Relaxed structures from a DFT study of interstitial Co at the 30° Shockley partial in Si (Fd-3m)

They can include metastable forms and reference structures, such as a clean host or a free molecule. Learned potentials proposed many of the starting structures, and made any amorphous part.

The defect in the dipole's cell (CoSi576, charge -1), relaxed in r2SCAN:
577
Lattice="20.5541 -18.8822 0.9265 19.5229 18.8822 -0.7957 0 0 15.3992" pbc="T T T"
Si 11.993 9.027 -0.321
Si 27.57 9.825 -0.264
Si 16.503 5.886 -0.152
Si 25.388 6.67 -0.176
Si 25.365 9.019 -0.184
Si 14.234 9.806 -0.205
Si 14.258 12.172 -0.182
Si 16.554 3.531 -0.086
Si 23.235 3.529 -0.072
Si 23.178 5.882 -0.126
Si 18.728 6.666 -0.124
Si 18.708 9.023 -0.139
Si 20.932 9.806 -0.134
Si 20.938 12.163 -0.105
Si 23.158 12.949 -0.131
Si 16.499 12.954 -0.118
Si 23.191 15.305 -0.065
Si 21.026 2.741 -0.047
Si 16.552 15.315 -0.044
Si 18.796 16.107 -0.017
Si 12.38 -0.41 0.14
Si 18.921 -0.396 0.081
Si 14.553 0.389 0.067
Si 21.127 0.387 0.061
Si 12.423 -2.777 0.266
Si 25.766 -2.743 0.251
Si 28.079 -6.677 0.4
Si 10.288 -6.031 0.435
Si 10.283 -3.723 0.437
Si 30.299 -3.483 0.425
Si 30.31 -5.863 0.499
Si 8.049 -6.726 0.556
Si 5.875 -2.773 0.672
Si 32.581 -2.85 0.779
Si 5.949 -0.392 0.85
Si 3.783 0.408 0.943
Si 39.543 -0.407 1.069
Si 37.352 0.395 1.125
Si 4.059 2.763 1.164
Si 6.328 3.529 1.244
Si 6.374 5.893 1.319
Si 32.795 -0.631 1.391
Co 33.035 1.593 1.399
Si 33.105 3.829 1.43
Si 33.136 6.097 1.48
Si 8.624 6.645 1.517
Si 30.976 2.88 1.609
Si 28.708 6.716 1.61
Si 28.691 9.054 1.634
Si 10.875 9.838 1.577
Si 9.184 -0.622 1.718
Si 10.95 2.694 1.68
Si 13.137 5.878 1.679
Si 26.512 5.895 1.737
Si 15.358 9.027 1.735
Si 13.174 3.516 1.761
Si 26.562 3.541 1.79
Si 19.847 5.88 1.81
Si 15.369 6.666 1.757
Si 22.064 6.663 1.8
Si 22.04 9.016 1.787
Si 17.59 9.809 1.782
Si 24.256 9.799 1.75
Si 24.254 12.148 1.776
Si 17.605 12.169 1.811
Si 19.835 12.953 1.829
Si 28.907 -0.338 1.936
Si 24.492 0.391 1.939
Si 17.684 2.743 1.862
Si 24.362 2.746 1.852
Si 19.902 3.526 1.867
Si 19.882 15.311 1.901
Si 22.109 16.106 1.884
Si 15.6 -0.399 2.041
Si 22.285 -0.397 1.976
Si 11.246 0.368 2.037
Si 17.807 0.391 2.003
Si 17.96 -16.12 2.103
Si 20.183 -15.322 2.082
Si 20.186 -3.529 2.111
Si 15.728 -2.752 2.128
Si 22.403 -2.749 2.116
Si 20.236 -12.964 2.152
Si 22.466 -12.179 2.168
Si 15.849 -12.12 2.203
Si 15.836 -9.78 2.23
Si 22.487 -9.818 2.196
Si 18.049 -9.008 2.192
Si 24.719 -9.038 2.243
Si 18.024 -6.66 2.179
Si 24.714 -6.674 2.221
Si 13.572 -5.902 2.243
Si 20.24 -5.882 2.169
Si 13.529 -3.55 2.192
Si 26.92 -3.516 2.214
Si 26.946 -5.883 2.297
Si 9.168 -2.881 2.329
Si 29.145 -2.681 2.289
Si 30.996 0.603 2.327
Si 29.2 -9.855 2.401
Si 11.387 -9.057 2.351
Si 11.375 -6.721 2.372
Si 31.452 -6.664 2.461
Si 6.943 -5.956 2.501
Si 6.96 -3.617 2.547
Si 33.704 -5.915 2.666
Si 33.741 -3.55 2.729
Si 7.253 0.365 2.698
Si 36.007 -2.772 2.814
Si 2.71 -0.406 2.861
Si 0.519 0.397 2.915
Si 36.275 -0.416 3.04
Si 34.1 0.343 3.083
Si 7.474 2.706 3.152
Si 34.146 2.773 3.236
Si 32.02 6.748 3.447
Si 9.746 3.432 3.536
Si 29.837 3.677 3.516
Si 9.752 5.823 3.476
Si 29.799 5.996 3.534
Si 11.993 9.027 3.531
Si 11.988 6.647 3.577
Si 27.585 9.81 3.585
Si 14.32 2.736 3.727
Si 27.681 2.766 3.709
Si 16.497 5.882 3.699
Si 23.188 5.881 3.722
Si 18.724 6.665 3.726
Si 25.4 6.672 3.67
Si 18.707 9.022 3.71
Si 25.371 9.023 3.664
Si 14.233 9.807 3.651
Si 20.932 9.807 3.715
Si 14.255 12.173 3.677
Si 20.944 12.165 3.743
Si 16.495 12.952 3.741
Si 23.167 12.951 3.717
Si 27.724 0.399 3.827
Si 21.034 2.742 3.8
Si 16.547 3.525 3.766
Si 23.243 3.527 3.774
Si 16.542 15.311 3.814
Si 23.212 15.309 3.78
Si 18.781 16.107 3.84
Si 18.963 -0.395 3.918
Si 25.547 -0.398 3.908
Si 14.441 0.386 3.948
Si 21.169 0.389 3.897
Si 21.269 -16.116 3.999
Si 16.84 -15.328 4.029
Si 23.512 -15.323 4.023
Si 19.061 -2.748 4.026
Si 12.227 -0.427 4.047
Si 16.91 -12.968 4.109
Si 23.573 -12.963 4.095
Si 19.129 -12.175 4.084
Si 19.145 -9.816 4.113
Si 21.368 -9.033 4.118
Si 21.353 -6.676 4.102
Si 16.906 -5.887 4.106
Si 23.579 -5.897 4.13
Si 16.852 -3.536 4.052
Si 23.533 -3.54 4.062
Si 12.416 -2.773 4.123
Si 25.753 -2.746 4.1
Si 25.815 -12.187 4.16
Si 25.844 -9.819 4.181
Si 14.716 -9.02 4.167
Si 14.695 -6.673 4.158
Si 28.097 -6.657 4.248
Si 12.504 -9.81 4.257
Si 28.084 -9.038 4.297
Si 10.244 -5.91 4.295
Si 30.334 -5.834 4.344
Si 10.224 -3.55 4.301
Si 30.352 -3.443 4.276
Si 8.046 -6.725 4.408
Si 5.916 -2.792 4.514
Si 32.632 -2.716 4.648
Si 6.128 -0.43 4.637
Si 3.919 0.391 4.746
Si 30.941 0.61 4.761
Si 32.999 -0.39 5.032
Si 39.481 -0.406 4.96
Si 37.288 0.397 5.021
Si 4.079 2.756 5.003
Si 6.342 3.52 5.077
Si 33.137 3.593 5.225
Si 6.383 5.888 5.159
Si 33.141 5.935 5.323
Si 30.937 2.866 5.387
Si 8.63 6.647 5.362
Si 10.875 9.844 5.427
Si 10.922 2.68 5.545
Si 13.128 5.867 5.532
Si 28.708 6.71 5.496
Si 28.692 9.05 5.502
Si 13.159 3.5 5.615
Si 26.558 3.543 5.631
Si 26.508 5.896 5.593
Si 15.364 6.657 5.609
Si 22.067 6.662 5.645
Si 15.357 9.019 5.585
Si 22.04 9.015 5.635
Si 17.591 9.803 5.633
Si 24.255 9.796 5.599
Si 24.25 12.145 5.63
Si 28.989 -0.36 5.7
Si 17.689 2.744 5.707
Si 24.358 2.745 5.707
Si 19.905 3.527 5.713
Si 19.849 5.881 5.657
Si 17.61 12.163 5.66
Si 19.839 12.952 5.676
Si 19.89 15.311 5.743
Si 22.119 16.108 5.724
Si 15.635 -0.399 5.846
Si 17.833 0.392 5.823
Si 24.458 0.39 5.828
Si 17.93 -16.114 5.943
Si 20.164 -15.319 5.933
Si 22.259 -0.401 5.853
Si 20.23 -12.962 6.002
Si 15.823 -12.158 6.048
Si 22.461 -12.175 6.02
Si 22.486 -9.815 6.046
Si 18.038 -9.025 6.044
Si 18.016 -6.672 6.033
Si 20.233 -5.89 6.021
Si 13.535 -3.553 6.042
Si 20.18 -3.536 5.964
Si 15.733 -2.752 5.969
Si 22.397 -2.754 5.968
Si 11.089 0.349 5.987
Si 15.823 -9.809 6.08
Si 24.72 -9.034 6.094
Si 24.718 -6.671 6.069
Si 13.576 -5.904 6.087
Si 26.952 -5.879 6.143
Si 26.923 -3.511 6.06
Si 29.159 -2.692 6.128
Si 29.202 -9.852 6.248
Si 11.385 -9.053 6.184
Si 11.377 -6.72 6.178
Si 31.447 -6.654 6.312
Si 9.142 -2.871 6.308
Si 6.936 -5.959 6.355
Si 6.942 -3.621 6.426
Si 33.693 -5.897 6.517
Si 33.728 -3.527 6.591
Si 35.992 -2.764 6.676
Si 2.772 -0.404 6.658
Si 0.577 0.397 6.724
Si 7.088 0.395 6.651
Si 36.152 -0.399 6.94
Si 9.14 -0.618 6.961
Si 7.445 2.725 7.021
Si 33.946 0.422 7.053
Si 34.152 2.784 7.159
Si 9.745 5.83 7.33
Si 32.035 6.711 7.271
Si 9.731 3.442 7.392
Si 29.856 3.548 7.385
Si 29.833 5.907 7.388
Si 11.984 6.649 7.427
Si 11.993 9.029 7.378
Si 27.571 9.821 7.432
Si 16.504 5.883 7.547
Si 25.389 6.668 7.522
Si 25.365 9.018 7.514
Si 14.234 9.81 7.496
Si 14.257 12.179 7.518
Si 27.855 0.417 7.637
Si 14.333 2.735 7.573
Si 27.667 2.765 7.556
Si 16.554 3.528 7.613
Si 23.236 3.528 7.624
Si 23.179 5.881 7.573
Si 18.729 6.665 7.576
Si 18.709 9.022 7.561
Si 20.932 9.806 7.565
Si 20.939 12.163 7.594
Si 23.158 12.949 7.568
Si 16.5 12.954 7.584
Si 23.19 15.306 7.635
Si 25.642 -0.395 7.732
Si 21.026 2.74 7.65
Si 16.555 15.314 7.658
Si 18.797 16.107 7.684
Si 21.276 -16.115 7.837
Si 12.38 -0.41 7.84
Si 18.921 -0.398 7.779
Si 14.553 0.389 7.767
Si 21.126 0.386 7.758
Si 16.856 -15.321 7.9
Si 23.52 -15.325 7.861
Si 23.577 -12.965 7.938
Si 19.127 -12.176 7.937
Si 16.843 -3.537 7.904
Si 23.536 -3.535 7.911
Si 19.052 -2.751 7.877
Si 25.763 -2.746 7.948
Si 16.905 -12.963 7.963
Si 25.82 -12.194 8.004
Si 19.145 -9.818 7.964
Si 25.845 -9.824 8.029
Si 14.708 -9.034 8.016
Si 21.369 -9.033 7.968
Si 14.683 -6.684 8.009
Si 21.357 -6.675 7.951
Si 16.894 -5.891 7.957
Si 23.583 -5.893 7.978
Si 12.423 -2.777 7.966
Si 12.495 -9.823 8.096
Si 28.084 -9.041 8.146
Si 28.091 -6.659 8.099
Si 10.287 -6.029 8.14
Si 10.283 -3.722 8.139
Si 30.332 -3.442 8.138
Si 30.326 -5.834 8.2
Si 8.049 -6.729 8.254
Si 5.874 -2.772 8.371
Si 32.602 -2.713 8.522
Si 5.948 -0.391 8.549
Si 3.783 0.409 8.642
Si 39.545 -0.407 8.773
Si 37.353 0.396 8.828
Si 4.057 2.764 8.862
Si 6.327 3.53 8.942
Si 32.831 -0.375 9.001
Si 6.374 5.894 9.017
Si 33.122 3.603 9.14
Si 33.133 5.942 9.183
Si 8.624 6.647 9.216
Si 28.705 6.719 9.309
Si 28.69 9.056 9.332
Si 10.876 9.84 9.276
Si 9.183 -0.619 9.416
Si 10.95 2.695 9.379
Si 30.911 2.873 9.356
Si 13.137 5.878 9.377
Si 26.51 5.896 9.437
Si 15.361 9.023 9.43
Si 24.256 9.799 9.449
Si 13.175 3.515 9.46
Si 26.555 3.542 9.487
Si 19.847 5.879 9.509
Si 15.371 6.662 9.454
Si 22.064 6.662 9.499
Si 22.04 9.016 9.486
Si 17.591 9.809 9.482
Si 24.254 12.148 9.474
Si 17.606 12.169 9.512
Si 19.836 12.953 9.529
Si 28.837 -0.376 9.647
Si 24.483 0.39 9.638
Si 17.685 2.742 9.561
Si 24.356 2.744 9.551
Si 19.902 3.524 9.565
Si 19.883 15.311 9.602
Si 22.109 16.107 9.584
Si 15.601 -0.4 9.74
Si 22.278 -0.4 9.676
Si 11.246 0.369 9.736
Si 17.808 0.39 9.702
Si 17.955 -16.116 9.8
Si 20.182 -15.322 9.781
Si 20.181 -3.536 9.81
Si 15.728 -2.754 9.827
Si 22.398 -2.753 9.814
Si 20.235 -12.964 9.851
Si 15.821 -12.161 9.906
Si 22.465 -12.18 9.867
Si 15.821 -9.811 9.93
Si 22.485 -9.82 9.896
Si 18.037 -9.027 9.892
Si 24.718 -9.041 9.942
Si 18.016 -6.674 9.879
Si 24.71 -6.678 9.92
Si 13.572 -5.905 9.943
Si 20.234 -5.891 9.868
Si 13.529 -3.552 9.892
Si 26.906 -3.526 9.915
Si 26.941 -5.89 9.997
Si 9.166 -2.877 10.028
Si 29.13 -2.705 9.995
Si 30.899 0.613 9.974
Si 29.201 -9.852 10.099
Si 11.391 -9.067 10.05
Si 11.376 -6.728 10.072
Si 31.452 -6.659 10.159
Si 6.942 -5.956 10.198
Si 6.959 -3.617 10.245
Si 33.7 -5.901 10.36
Si 33.74 -3.532 10.435
Si 7.253 0.367 10.397
Si 36.01 -2.77 10.518
Si 2.711 -0.406 10.562
Si 0.519 0.397 10.618
Si 36.284 -0.415 10.752
Si 34.115 0.375 10.874
Si 7.473 2.707 10.85
Si 34.19 2.759 11.031
Si 32.035 6.709 11.133
Si 9.745 3.432 11.234
Si 29.801 3.715 11.248
Si 9.752 5.823 11.175
Si 29.792 6.024 11.245
Si 11.993 9.025 11.228
Si 11.988 6.646 11.275
Si 14.235 9.802 11.342
Si 27.582 9.814 11.283
Si 14.32 2.736 11.426
Si 27.661 2.77 11.414
Si 16.498 5.881 11.397
Si 23.187 5.881 11.421
Si 18.724 6.664 11.425
Si 25.397 6.674 11.37
Si 18.708 9.021 11.409
Si 25.37 9.024 11.363
Si 20.932 9.806 11.414
Si 14.257 12.166 11.363
Si 20.944 12.164 11.442
Si 16.494 12.956 11.44
Si 23.167 12.95 11.416
Si 27.702 0.401 11.542
Si 21.031 2.741 11.499
Si 16.548 3.524 11.465
Si 23.239 3.527 11.474
Si 16.54 15.318 11.522
Si 23.213 15.309 11.48
Si 18.782 16.107 11.541
Si 18.962 -0.396 11.619
Si 25.53 -0.398 11.612
Si 14.441 0.387 11.647
Si 21.168 0.388 11.599
Si 21.267 -16.116 11.7
Si 23.51 -15.324 11.723
Si 19.06 -2.75 11.726
Si 12.227 -0.427 11.746
Si 16.875 -15.32 11.754
Si 16.913 -12.963 11.815
Si 23.572 -12.964 11.795
Si 19.132 -12.175 11.786
Si 19.143 -9.818 11.814
Si 21.367 -9.035 11.817
Si 21.351 -6.678 11.802
Si 16.904 -5.892 11.805
Si 23.576 -5.899 11.829
Si 16.851 -3.539 11.752
Si 23.526 -3.542 11.762
Si 12.416 -2.772 11.822
Si 25.745 -2.747 11.801
Si 25.814 -12.189 11.86
Si 12.511 -9.839 11.948
Si 25.842 -9.822 11.881
Si 14.714 -9.03 11.866
Si 14.694 -6.68 11.856
Si 28.092 -6.662 11.948
Si 28.083 -9.042 11.997
Si 10.242 -5.906 11.988
Si 30.33 -5.843 12.045
Si 10.223 -3.547 11.998
Si 30.347 -3.454 11.981
Si 8.045 -6.722 12.106
Si 5.916 -2.792 12.213
Si 6.129 -0.43 12.336
Si 32.625 -2.718 12.355
Si 3.921 0.39 12.446
Si 30.939 0.611 12.43
Si 39.479 -0.405 12.663
Si 37.284 0.396 12.742
Si 4.078 2.754 12.703
Si 32.987 -0.389 12.8
Si 6.342 3.518 12.776
Si 6.382 5.886 12.859
Si 33.142 3.582 13.004
Si 33.142 5.929 13.035
Si 30.932 2.864 13.083
Si 8.629 6.643 13.061
Si 10.874 9.835 13.125
Si 10.922 2.68 13.244
Si 13.128 5.867 13.232
Si 28.701 6.727 13.206
Si 28.688 9.063 13.203
Si 13.159 3.5 13.314
Si 26.547 3.548 13.338
Si 26.505 5.901 13.293
Si 15.363 6.657 13.306
Si 22.066 6.663 13.345
Si 15.357 9.02 13.282
Si 22.039 9.016 13.335
Si 17.59 9.803 13.331
Si 24.255 9.797 13.299
Si 24.25 12.146 13.329
Si 28.99 -0.358 13.396
Si 17.689 2.745 13.407
Si 24.351 2.746 13.408
Si 19.905 3.527 13.414
Si 19.849 5.881 13.356
Si 17.609 12.163 13.358
Si 19.839 12.952 13.375
Si 19.89 15.31 13.444
Si 22.119 16.107 13.424
Si 15.635 -0.399 13.545
Si 17.832 0.393 13.523
Si 24.457 0.392 13.537
Si 20.169 -15.321 13.64
Si 22.258 -0.4 13.556
Si 17.939 -16.117 13.671
Si 20.231 -12.963 13.706
Si 22.461 -12.176 13.72
Si 22.485 -9.816 13.746
Si 18.038 -9.026 13.744
Si 18.015 -6.673 13.733
Si 20.233 -5.89 13.721
Si 13.535 -3.552 13.739
Si 20.18 -3.536 13.664
Si 15.733 -2.752 13.668
Si 22.396 -2.753 13.67
Si 11.089 0.349 13.687
Si 15.823 -12.159 13.755
Si 15.822 -9.809 13.781
Si 24.719 -9.036 13.794
Si 24.715 -6.672 13.769
Si 13.577 -5.903 13.783
Si 26.949 -5.883 13.844
Si 26.915 -3.514 13.758
Si 29.147 -2.696 13.823
Si 29.2 -9.858 13.948
Si 11.384 -9.05 13.865
Si 11.376 -6.717 13.867
Si 31.444 -6.666 14.011
Si 9.142 -2.871 14.006
Si 6.936 -5.958 14.055
Si 6.942 -3.621 14.125
Si 33.697 -5.926 14.204
Si 33.742 -3.57 14.261
Si 35.986 -2.75 14.378
Si 2.773 -0.406 14.358
Si 0.58 0.396 14.424
Si 7.088 0.394 14.351
Si 9.14 -0.619 14.661
Si 36.11 -0.376 14.653
Si 7.445 2.724 14.721
Si 33.894 0.403 14.872
Si 34.132 2.782 14.956
Si 9.745 5.829 15.03
Si 32.019 6.753 14.951
Si 9.731 3.441 15.091
Si 29.858 3.55 15.084
Si 29.832 5.909 15.085
Si 11.984 6.648 15.127
Si 27.873 0.428 15.341
Si 14.333 2.736 15.273
Si 27.668 2.771 15.253
Si 25.658 -0.392 15.435
Si 21.282 -16.117 15.541
Si 16.836 -15.331 15.621
Si 23.522 -15.327 15.562
Si 23.576 -12.968 15.639
Si 19.126 -12.175 15.638
Si 16.844 -3.533 15.603
Si 23.539 -3.532 15.611
Si 19.053 -2.749 15.577
Si 16.906 -12.969 15.666
Si 25.818 -12.199 15.704
Si 19.146 -9.816 15.665
Si 25.84 -9.831 15.729
Si 14.709 -9.024 15.713
Si 21.37 -9.031 15.668
Si 14.685 -6.676 15.707
Si 21.359 -6.673 15.651
Si 16.896 -5.886 15.656
Si 23.585 -5.891 15.678
Si 12.487 -9.79 15.784
Si 28.077 -9.053 15.846
